Relaxed surfaces of ScHf2Rb7Bi6O18 (P-31m)

Miller indices refer to the conventional cell with roughly a = 10.5 Å, c = 7.2 Å. A slab's termination, or an adsorbate's site, needn't be the most stable one. Unless it was free, the lattice is the bulk crystal's, which may come from another functional.

A (0001) slab (24 Bi, 8 Hf, 72 O, 28 Rb and 4 Sc atoms), relaxed in r2SCAN:
136
Lattice="10.4466 0 0 0 18.0941 0 0 0 30.8432" pbc="T T F"
Rb -0.001 0 8.193
Bi 6.889 0 9.354
Bi 1.776 3.1 9.357
Bi 1.776 14.994 9.357
Bi 6.939 6.096 9.457
Bi 1.795 9.047 9.459
Bi 6.939 11.998 9.457
O 8.733 0 10.263
O 0.856 1.489 10.254
O 0.856 16.605 10.254
Rb 3.456 0 10.447
O 6.075 1.524 10.432
O 3.5 3.024 10.44
Rb 8.701 3.039 10.436
O 6.086 4.505 10.439
O 6.086 13.589 10.439
O 3.5 15.07 10.44
Rb 8.701 15.055 10.436
O 6.075 16.57 10.432
O 0.867 4.547 10.457
O 8.728 6.023 10.456
Rb 3.514 6.099 10.518
O 0.854 7.527 10.464
Rb 8.679 9.047 10.503
O 0.854 10.567 10.464
Rb 3.514 11.995 10.518
O 8.728 12.071 10.456
O 0.867 13.547 10.457
O 6.104 7.532 10.632
O 3.472 9.047 10.617
O 6.104 10.563 10.632
Hf 5.223 3.037 11.624
Hf 10.443 6.052 11.644
Hf 10.443 12.042 11.644
Hf 5.223 15.058 11.624
Sc 10.441 0 11.667
Sc 5.225 9.047 11.766
Rb 6.982 0 12.778
O 4.365 1.516 12.787
Rb 1.723 2.994 12.78
O 6.95 3.008 12.791
O 4.355 4.499 12.807
O 9.58 4.53 12.806
O 1.721 6.017 12.821
O 9.582 7.523 12.824
O 9.582 10.571 12.824
O 1.721 12.077 12.821
O 4.355 13.595 12.807
O 9.58 13.564 12.806
Rb 1.723 15.1 12.78
O 6.95 15.086 12.791
O 4.365 16.578 12.787
O 1.719 0 12.877
O 9.589 1.484 12.886
Rb 6.953 6.06 12.895
Rb 1.782 9.047 12.896
Rb 6.953 12.034 12.895
O 9.589 16.61 12.886
O 4.355 7.548 13.15
O 4.355 10.546 13.15
O 6.945 9.047 13.164
Bi 3.525 0 13.862
Bi 8.683 3.044 13.87
Bi 8.683 15.05 13.87
Bi 3.424 5.926 13.956
Bi 8.816 9.047 13.963
Bi 3.424 12.168 13.956
Rb 0.01 0 15.389
Rb 5.213 9.047 15.455
Bi 6.854 0 16.88
Bi 1.799 3.121 16.887
Bi 1.799 14.973 16.887
Bi 6.987 6.003 16.973
Bi 1.698 9.047 16.981
Bi 6.987 12.092 16.973
O 8.725 0 17.679
O 0.868 1.499 17.693
O 0.868 16.595 17.693
Rb 3.441 0 17.947
Rb 8.717 2.987 17.948
Rb 8.717 15.107 17.948
O 6.088 1.524 18.019
O 3.502 3.03 18.022
O 0.868 4.548 18.036
O 6.09 4.517 18.037
O 6.081 7.563 17.957
O 3.505 9.047 17.966
O 6.081 10.531 17.957
O 0.868 13.546 18.036
O 6.09 13.577 18.037
O 3.502 15.064 18.022
O 6.088 16.57 18.019
O 8.72 6.039 18.052
Rb 3.5 6.053 18.063
O 0.859 7.531 18.056
Rb 8.688 9.047 18.065
O 0.859 10.563 18.056
Rb 3.5 12.041 18.063
O 8.72 12.055 18.052
Sc 10.445 0 19.077
Hf 5.227 2.995 19.2
Hf 0 6.011 19.219
Sc 5.229 9.047 19.176
Hf 0 12.084 19.219
Hf 5.227 15.099 19.2
O 1.751 0 20.226
O 9.566 1.516 20.211
O 9.566 16.579 20.211
Rb 6.991 0 20.34
Rb 1.709 2.948 20.325
Rb 1.709 15.146 20.325
O 4.369 1.52 20.379
O 6.942 3.024 20.388
O 4.356 4.5 20.386
O 9.584 4.542 20.404
O 1.723 6.023 20.403
Rb 6.969 6.008 20.407
O 9.595 7.523 20.411
Rb 1.767 9.047 20.396
O 9.595 10.571 20.411
O 1.723 12.071 20.403
Rb 6.969 12.086 20.407
O 4.356 13.594 20.386
O 9.584 13.552 20.404
O 6.942 15.07 20.388
O 4.369 16.574 20.379
O 4.368 7.558 20.59
O 6.937 9.047 20.58
O 4.368 10.536 20.59
Bi 3.429 0 21.384
Bi 8.731 2.951 21.387
Bi 8.731 15.143 21.387
Bi 3.447 5.947 21.486
Bi 8.781 9.047 21.49
Bi 3.447 12.147 21.486
Rb 5.224 9.047 22.651

A (2-1-12) slab (24 Bi, 8 Hf, 72 O, 28 Rb and 4 Sc atoms), relaxed in r2SCAN:
136
Lattice="12.8436 0 0 0 18.0941 0 0 0 27.1885" pbc="T T F"
Rb 7.395 3.261 7.376
Rb 7.395 14.833 7.376
Rb 7.336 9.047 7.559
O 7.768 6.077 7.854
O 7.768 12.017 7.854
O 8.172 0 8.194
Bi 1.743 6.073 8.248
Bi 1.743 12.021 8.248
Bi 1.687 0 8.272
O 2.867 4.409 8.747
O 2.867 13.685 8.747
O 5.601 1.669 8.778
O 5.601 16.425 8.778
O 2.804 1.576 8.916
O 2.935 7.586 8.881
O 2.935 10.508 8.881
O 2.804 16.518 8.916
Rb 10.709 0 9.093
Hf 4.203 3.029 9.377
O 5.652 4.428 9.36
O 5.652 13.667 9.36
Hf 4.203 15.065 9.377
Bi 6.653 0 9.487
Sc 4.242 9.047 9.541
O 5.767 7.657 9.627
O 5.767 10.438 9.627
Bi 7.007 5.999 9.684
Bi 7.007 12.095 9.684
O 0.539 0 9.987
O 0.661 6.015 10.014
Rb 0.682 9.047 10.023
O 0.661 12.079 10.014
Rb 0.587 3.024 10.061
Rb 0.587 15.07 10.061
Rb 3.601 6.06 11.131
Rb 3.601 12.034 11.131
Rb 3.411 0 11.215
Bi 10.117 9.047 11.214
O 3.848 2.942 11.324
Bi 9.994 3.076 11.294
Bi 9.994 15.018 11.294
O 3.848 15.152 11.324
O 11.297 1.489 11.489
O 3.839 9.047 11.537
O 11.297 16.605 11.489
O 11.404 4.538 11.601
O 11.436 7.527 11.571
O 11.436 10.567 11.571
O 11.404 13.556 11.601
Sc 12.753 0 12.022
Hf 12.813 6.037 11.968
Hf 12.813 12.057 11.968
Rb 6.597 9.047 12.078
O 1.394 4.534 12.375
O 1.361 7.523 12.433
O 1.361 10.571 12.433
O 1.394 13.56 12.375
O 1.393 1.502 12.578
O 1.393 16.592 12.578
Bi 2.626 3.064 13.016
Bi 2.626 15.03 13.016
Rb 9.38 0 13.148
Bi 2.533 9.047 13.115
O 9.302 9.047 13.099
O 9.281 3.035 13.211
Rb 9.373 6.056 13.175
Rb 9.373 12.038 13.175
O 9.281 15.059 13.211
Rb 12.066 2.991 14.014
O 12.157 6.012 13.978
Rb 12.059 9.047 14.04
O 12.157 12.082 13.978
Rb 12.066 15.103 14.014
Bi 6.062 0 14.073
O 12.137 0 14.089
Bi 5.969 5.983 14.173
Bi 5.969 12.112 14.173
O 7.202 7.545 14.611
O 7.202 10.549 14.611
O 7.234 1.524 14.755
O 7.201 4.513 14.813
O 7.201 13.581 14.813
O 7.234 16.57 14.755
Rb 1.998 0 15.11
Hf 8.626 3.01 15.22
Sc 8.686 9.047 15.167
Hf 8.626 15.084 15.22
O 10.003 1.52 15.617
O 10.035 4.509 15.587
O 10.035 13.585 15.587
O 10.003 16.574 15.617
O 4.756 0 15.652
O 10.142 7.558 15.699
O 10.142 10.536 15.699
Bi 11.444 5.971 15.894
O 4.747 6.105 15.865
O 4.747 11.989 15.865
Bi 11.444 12.123 15.894
Bi 11.322 0 15.974
Rb 5.184 9.047 15.974
Rb 4.994 2.987 16.058
Rb 4.994 15.107 16.058
Rb 8.008 6.023 17.127
Rb 8.008 12.071 17.127
Rb 7.913 0 17.165
O 7.934 3.032 17.175
O 8.056 9.047 17.202
O 7.934 15.062 17.175
Bi 1.589 3.048 17.504
Bi 1.589 15.046 17.504
Sc 4.353 0 17.647
O 2.828 1.391 17.561
O 2.828 16.704 17.561
Bi 1.942 9.047 17.701
O 2.943 4.62 17.828
Hf 4.392 6.018 17.811
Hf 4.392 12.076 17.811
O 2.943 13.475 17.828
Rb 10.729 9.047 18.096
O 5.66 1.461 18.307
O 5.792 7.471 18.273
O 5.792 10.623 18.273
O 5.66 16.634 18.307
O 5.728 4.638 18.441
O 2.994 7.378 18.411
O 2.994 10.716 18.411
O 5.728 13.456 18.441
Bi 6.852 2.974 18.94
Bi 6.908 9.047 18.917
Bi 6.852 15.121 18.94
O 0.423 9.047 18.995
O 0.827 2.97 19.334
O 0.827 15.124 19.334
Rb 1.259 0 19.63
Rb 1.2 5.786 19.812
Rb 1.2 12.308 19.812

A (10-11) slab (12 Bi, 4 Hf, 36 O, 14 Rb and 2 Sc atoms), relaxed in r2SCAN with the first 27 atoms held:
68
Lattice="10.4466 0 0 5.2233 11.7334 0 0 0 29.3548" pbc="T T F"
Rb 6.949 10.172 12.626
Rb 10.447 2.379 12.704
O 12.17 10.152 12.654
O 3.5 6.339 12.755
Rb 8.721 6.32 12.783
Bi 13.903 10.81 13.512
O 11.306 5.074 13.631
O 4.356 8.98 13.622
O 9.579 9.008 13.599
O 6.08 5.181 13.711
Hf 5.223 7.083 13.665
Bi 6.913 3.321 13.846
O 8.729 3.927 14.579
O 6.947 7.836 14.567
Rb 12.172 7.805 14.581
Rb 3.451 4.015 14.686
Bi 8.68 8.554 15.375
O 11.306 2.78 15.526
O 4.367 6.678 15.523
O 6.08 2.837 15.647
Sc 10.447 4.758 15.585
O 9.588 6.736 15.644
Bi 1.767 0.962 15.795
Rb 6.996 5.5 16.484
O 3.5 1.679 16.603
Rb 8.721 1.711 16.589
O 12.164 5.589 16.591
O 11.395 11.56 7.351
Bi 12.639 10.286 8.187
Rb 6.793 2.053 8.592
Rb 9.02 11.114 8.597
O 14.041 11.684 9.002
O 4.433 1.919 9.741
O 6.033 9.721 9.801
O 11.415 9.824 9.879
Bi 7 7.908 10.006
Sc 5.247 11.506 10.062
O 1.549 0.982 10.514
O 8.747 8.589 10.784
Rb 13.901 8.558 10.863
Bi 3.445 1.449 11.371
Hf 10.466 9.499 11.622
O 9.388 11.237 11.603
O 6.1 7.478 11.816
O 11.314 7.513 11.796
Bi 12.201 5.687 11.875
O 14.964 11.49 11.918
Bi 3.556 6.206 17.321
Hf 5.215 2.392 17.548
O 4.399 4.323 17.5
O 0.739 0.549 17.569
O 9.564 4.367 17.588
Bi 12.596 10.525 17.616
O 6.216 0.532 17.701
Rb 1.821 3.337 18.365
Rb 10.471 6.986 18.355
O 6.941 3.129 18.519
O 11.36 9.398 18.654
Rb 9.032 10.87 18.791
O 14.056 11.015 19.162
Hf 10.417 0.436 19.336
O 4.19 1.972 19.335
Bi 8.589 3.964 19.324
O 9.652 2.189 19.679
O 1.558 0.262 20.441
Rb 6.772 0.721 20.588
Bi 3.214 1.493 21.163
O 9.622 11.719 21.526

A (10-12) slab (18 Bi, 6 Hf, 54 O, 21 Rb and 3 Sc atoms), relaxed in r2SCAN with the first 51 atoms held:
102
Lattice="10.4466 0 0 0 19.576 0 0 0 29.2608" pbc="T T F"
O 3.505 10.716 12.282
Hf 0 14.001 12.337
O 6.947 17.232 12.275
Rb 1.725 17.259 12.253
Rb 8.674 10.769 12.41
Bi 6.99 7.524 12.571
O 6.082 9.341 12.85
O 4.356 15.86 12.841
O 9.579 15.827 12.855
O 0.856 9.36 12.982
Bi 8.68 17.608 13.288
Rb 6.949 14.421 13.425
O 1.724 14.456 13.421
Rb 0 1.426 13.488
Sc 5.223 11.214 13.488
Rb 3.498 8.006 13.551
O 8.723 7.972 13.555
Bi 1.767 4.82 13.688
O 9.59 13.067 13.994
O 0.867 6.601 14.121
O 6.09 6.567 14.135
O 4.364 13.087 14.126
Bi 3.456 14.904 14.405
Hf 0 8.426 14.639
Rb 1.772 11.659 14.566
O 3.5 5.196 14.701
Rb 8.721 5.169 14.722
O 6.941 11.712 14.694
Bi 6.913 1.991 14.856
O 0.859 3.729 15.167
O 9.59 10.258 15.154
O 6.08 3.808 15.275
O 4.364 10.337 15.262
Bi 8.757 12.075 15.573
O 8.729 2.354 15.735
O 1.724 8.869 15.728
Rb 6.949 8.897 15.706
Hf 5.223 5.639 15.79
Rb 3.451 2.407 15.863
Bi 1.767 18.738 16.024
O 0.859 0.979 16.303
O 4.356 7.465 16.308
O 9.579 7.498 16.294
O 6.08 0.998 16.435
Bi 3.456 9.246 16.741
Sc 0 2.852 16.941
Rb 1.725 6.059 16.878
O 6.947 6.093 16.874
Rb 5.223 12.64 16.941
O 3.5 19.186 17.008
Rb 8.721 19.22 17.004
O 6.168 0.554 7.61
Bi 7.395 18.647 8.024
Rb 3.784 19.325 8.687
Bi 1.785 15.862 9.073
O 8.816 0.157 9.192
O 0.815 17.654 9.388
O 6.189 17.737 9.529
Rb 6.816 2.201 9.574
O 3.526 16.298 10.027
Rb 8.679 16.25 10.11
Bi 6.976 13.2 10.218
Sc 0.019 19.272 10.177
Rb 5.208 9.899 10.308
O 4.389 1.878 10.486
O 0.87 14.92 10.665
O 6.089 14.958 10.671
O 1.54 0.732 10.944
Hf 5.236 16.927 11.121
O 8.721 13.539 11.241
Rb 3.515 13.605 11.263
Bi 1.677 10.353 11.403
O 4.169 18.598 11.577
O 6.071 12.044 11.679
O 0.85 12.161 11.816
Bi 3.421 0.948 11.92
O 9.728 18.709 11.931
Bi 7.379 16.151 17.229
O 4.376 4.724 17.454
O 9.568 4.685 17.452
O 0.74 17.821 17.604
O 6.226 17.802 17.771
Bi 8.71 6.487 17.86
O 6.133 14.803 17.936
O 1.769 3.287 18.041
Rb 6.981 3.342 18
Hf 5.22 0.058 18.159
Rb 3.801 16.187 18.436
O 9.554 1.845 18.599
O 4.404 1.908 18.641
O 8.834 16.202 18.84
Bi 3.504 3.735 19.016
Rb 1.787 0.739 19.19
O 6.937 0.499 19.289
Hf 10.425 17.271 19.298
O 4.186 18.728 19.734
O 9.664 18.857 20.11
Bi 8.63 1.125 20.231
O 1.565 16.799 20.316
Rb 6.782 17.232 20.61
O 4.403 16.238 21.314
Bi 3.209 17.78 21.366

A (20-21) slab (18 Bi, 6 Hf, 54 O, 21 Rb and 3 Sc atoms), relaxed in r2SCAN with the first 48 atoms held:
102
Lattice="10.4466 0 0 5.2233 17.4685 0 0 0 30.0418" pbc="T T F"
Bi 8.68 9.906 12.279
Hf 10.447 15.907 12.439
Bi 6.913 4.462 12.56
O 4.367 8.184 13.037
Rb 6.949 16.918 13.019
O 8.729 5.275 13.053
Rb 3.451 5.394 13.124
O 9.588 8.278 13.132
O 6.09 14.111 13.135
O 11.314 14.13 13.104
O 12.17 16.909 13.052
Bi 8.68 0.345 13.645
Sc 10.447 6.391 13.728
Bi 12.214 12.438 13.812
O 11.306 4.505 14.325
Rb 6.996 7.389 14.332
O 9.579 16.141 14.322
O 6.08 4.599 14.42
O 12.164 7.508 14.404
Rb 8.721 13.333 14.437
O 13.946 13.343 14.404
O 14.803 16.122 14.353
Bi 3.534 8.321 14.897
Hf 5.223 14.345 15.018
Bi 1.767 2.877 15.178
O 4.367 6.61 15.637
O 11.306 12.437 15.65
Rb 12.172 15.328 15.645
O 6.947 15.353 15.622
O 3.5 3.821 15.705
Rb 8.721 3.846 15.681
O 9.588 6.737 15.677
Rb 10.447 9.587 15.663
O 6.08 12.565 15.689
Bi 8.68 16.298 16.148
Hf 5.223 4.83 16.308
Bi 6.913 10.853 16.43
O 6.947 5.832 16.922
Rb 12.172 5.841 16.889
O 8.729 11.667 16.922
O 4.367 14.575 16.907
O 11.314 3.034 17.005
O 6.09 3.053 16.974
Rb 13.898 11.785 16.994
O 9.588 14.67 17.001
Bi 8.68 6.736 17.515
Sc 10.447 12.783 17.598
Bi 6.99 1.361 17.681
O 11.226 17.239 8.068
Bi 12.429 15.839 8.738
O 11.372 7.223 8.92
Rb 8.823 16.65 9.145
Rb 12.002 9.753 9.327
O 14.069 17.079 9.317
Bi 2.201 6.216 10.023
Rb 6.601 1.335 10.25
O 3.747 7.834 10.158
Sc 5.32 17.429 10.212
O 1.721 1.226 10.261
Rb 9.092 7.176 10.312
O 9.722 9.957 10.62
O 6.111 15.66 10.553
O 11.403 15.722 10.614
O 4.595 3.192 10.939
Bi 7.003 13.943 11.292
Hf 5.283 7.913 11.368
O 6.873 9.05 11.388
Rb 10.439 3.498 11.56
O 4.303 0.198 11.741
Bi 3.217 1.959 11.671
O 6.056 6.174 11.739
O 11.446 6.083 11.802
Rb 13.882 14.842 11.786
O 8.723 14.871 11.85
O 9.773 0.599 11.937
Rb 7.057 13.876 18.073
O 4.19 5.01 18.186
O 5.897 10.991 18.225
O 11.505 11.06 18.239
O 9.622 5.084 18.328
O 12.189 13.992 18.359
Rb 3.562 2.217 18.541
O 8.712 2.246 18.734
Hf 10.366 3.346 18.664
Bi 13.976 14.876 18.743
O 5.816 0.928 19.206
Bi 12.269 9.399 19.23
O 9.42 13.124 19.53
O 4.54 13.263 19.667
Rb 10.393 15.778 19.664
O 1.448 3.687 19.812
Rb 6.641 4.088 19.828
Bi 3.107 5.181 20.033
Hf 5.172 11.44 19.956
O 3.556 10.367 20.14
O 11.121 9.435 20.82
O 4.286 3.954 20.972
O 6.753 11.469 21.116
Rb 11.789 12.213 21.051
Bi 8.224 13.112 21.267
Rb 8.881 9.647 22.141
O 9.48 12.211 22.476

A (20-21) slab (30 Bi, 10 Hf, 90 O, 35 Rb and 5 Sc atoms), relaxed in r2SCAN with the first 48 atoms held:
170
Lattice="10.4466 0 0 5.2233 17.4685 0 0 0 37.781" pbc="T T F"
Bi 8.68 16.298 16.148
Hf 5.223 4.83 16.308
Bi 6.913 10.853 16.43
O 6.947 5.832 16.922
Rb 12.172 5.841 16.889
O 8.729 11.667 16.922
O 4.367 14.575 16.907
O 11.314 3.034 17.005
O 6.09 3.053 16.974
Rb 13.898 11.785 16.994
O 9.588 14.67 17.001
Bi 8.68 6.736 17.515
Sc 10.447 12.783 17.598
Bi 6.99 1.361 17.681
O 9.579 5.045 18.222
O 4.356 5.063 18.191
O 11.306 10.896 18.195
Rb 6.996 13.781 18.202
Rb 3.498 2.256 18.307
O 8.723 2.266 18.274
O 6.08 10.99 18.289
O 12.164 13.899 18.274
Bi 13.981 14.713 18.766
Hf 10.447 3.268 18.888
Bi 12.214 9.268 19.048
O 6.082 1.36 19.519
O 1.724 4.276 19.491
Rb 6.949 4.251 19.515
O 4.367 13.001 19.507
O 9.588 13.129 19.546
Rb 10.447 15.979 19.533
O 0.856 1.488 19.559
O 3.5 10.213 19.574
Rb 8.721 10.238 19.551
Bi 3.456 5.221 20.018
Hf 5.223 11.221 20.178
Bi 6.913 17.245 20.299
O 3.505 0.59 20.792
O 9.59 3.498 20.776
O 6.09 9.444 20.843
O 6.947 12.223 20.792
Rb 12.172 12.233 20.759
Rb 8.674 0.708 20.864
O 4.364 3.593 20.871
O 11.314 9.425 20.874
Bi 8.68 13.128 21.384
Sc 5.223 1.706 21.468
Bi 6.99 7.753 21.551
O 11.292 17.413 8.144
Bi 12.553 16.032 8.744
O 11.436 7.414 8.93
Rb 8.822 16.828 9.096
Rb 12.01 9.945 9.415
O 14.105 17.29 9.477
Bi 2.236 6.413 10.071
Rb 9.035 7.307 10.175
Rb 6.632 1.477 10.345
O 1.73 1.334 10.389
Sc 0.102 0.112 10.462
O 3.626 8.071 10.483
O 9.658 10.036 10.559
O 11.501 15.733 10.588
O 6.112 15.786 10.678
O 4.554 3.265 11.119
O 6.816 9.165 11.32
Bi 7.031 14.029 11.267
Rb 10.474 3.608 11.643
Hf 5.208 8.105 11.636
O 4.39 0.21 11.669
Bi 3.245 1.931 11.824
O 11.415 6.287 11.785
O 8.786 14.903 11.82
Rb 13.927 14.896 11.838
O 5.889 6.308 11.873
O 9.796 0.764 12.206
Bi 8.579 10.042 12.193
Hf 10.528 15.952 12.339
Bi 6.844 4.548 12.504
O 8.688 5.424 12.956
O 9.4 8.347 13.115
O 6.143 14.073 13.137
O 11.354 14.164 13.13
O 12.226 16.976 13.063
Rb 3.391 5.369 13.217
Rb 6.986 16.803 13.241
O 4.574 8.563 13.413
Sc 10.427 6.608 13.539
Bi 12.2 12.435 13.807
Bi 8.646 0.384 13.876
O 11.307 4.45 14.259
O 14.819 16.095 14.337
O 9.599 16.192 14.332
O 6.08 4.657 14.408
O 13.962 13.312 14.4
Rb 8.753 13.358 14.405
Rb 7.073 7.392 14.465
O 12.165 7.551 14.467
Hf 5.228 14.31 14.995
Bi 3.442 8.369 15.14
Bi 1.762 2.856 15.159
Rb 8.769 3.927 15.591
Rb 10.392 9.627 15.552
O 6.947 15.324 15.646
Rb 12.147 15.307 15.628
O 3.506 3.83 15.713
O 4.35 6.632 15.692
O 9.594 6.797 15.701
O 11.316 12.455 15.672
O 6.07 12.559 15.718
Rb 1.755 2.689 22.033
O 4.368 11.442 22.086
O 9.584 11.444 22.131
O 11.344 17.276 22.099
O 6.951 2.776 22.182
Rb 3.544 8.674 22.153
O 8.721 8.665 22.162
O 6.098 17.337 22.207
Bi 8.784 3.597 22.645
Hf 10.45 9.674 22.728
Bi 12.284 15.609 22.792
Rb 8.675 16.756 23.266
O 9.602 1.859 23.392
Rb 5.287 4.883 23.431
O 6.079 7.712 23.39
O 11.315 7.857 23.386
O 12.17 10.651 23.388
O 4.325 2.034 23.452
Rb 6.907 10.621 23.451
O 13.956 16.491 23.512
Bi 12.19 6.111 23.913
Bi 3.491 11.585 23.924
Hf 10.447 0.089 24.138
O 11.125 15.595 24.544
Rb 7.034 1.191 24.563
O 3.492 6.903 24.563
Rb 8.594 7.109 24.589
O 9.574 9.833 24.675
O 1.709 1.144 24.764
O 4.36 9.935 24.787
O 6.231 15.849 24.875
Bi 7.436 14.159 25.146
Bi 3.409 2.128 25.267
Sc 5.194 7.878 25.426
O 11.102 6.009 25.69
Rb 12.28 9.083 25.757
O 9.435 0.277 25.935
O 6.244 6.147 25.914
O 4.433 0.436 26.005
O 6.977 9.049 26.15
Rb 14.341 14.771 26.241
O 6.183 13.103 26.258
Hf 10.42 16.135 26.265
Bi 8.749 9.977 26.531
O 8.823 15.021 26.596
Bi 7.082 4.481 26.853
O 4.209 8.193 27.243
O 9.834 8.303 27.276
Rb 5.208 10.896 27.338
O 12.022 16.351 27.342
Hf 10.445 6.465 27.453
Rb 6.82 16.941 27.479
O 8.813 5.434 27.732
Bi 8.432 0.258 27.807
O 5.969 4.479 28.47
O 14.869 16.374 28.536
O 12.025 6.459 28.622
Rb 6.598 7.24 28.795
Bi 2.973 8.118 28.949
Rb 3.665 4.63 29.682
O 4.222 7.178 30.137
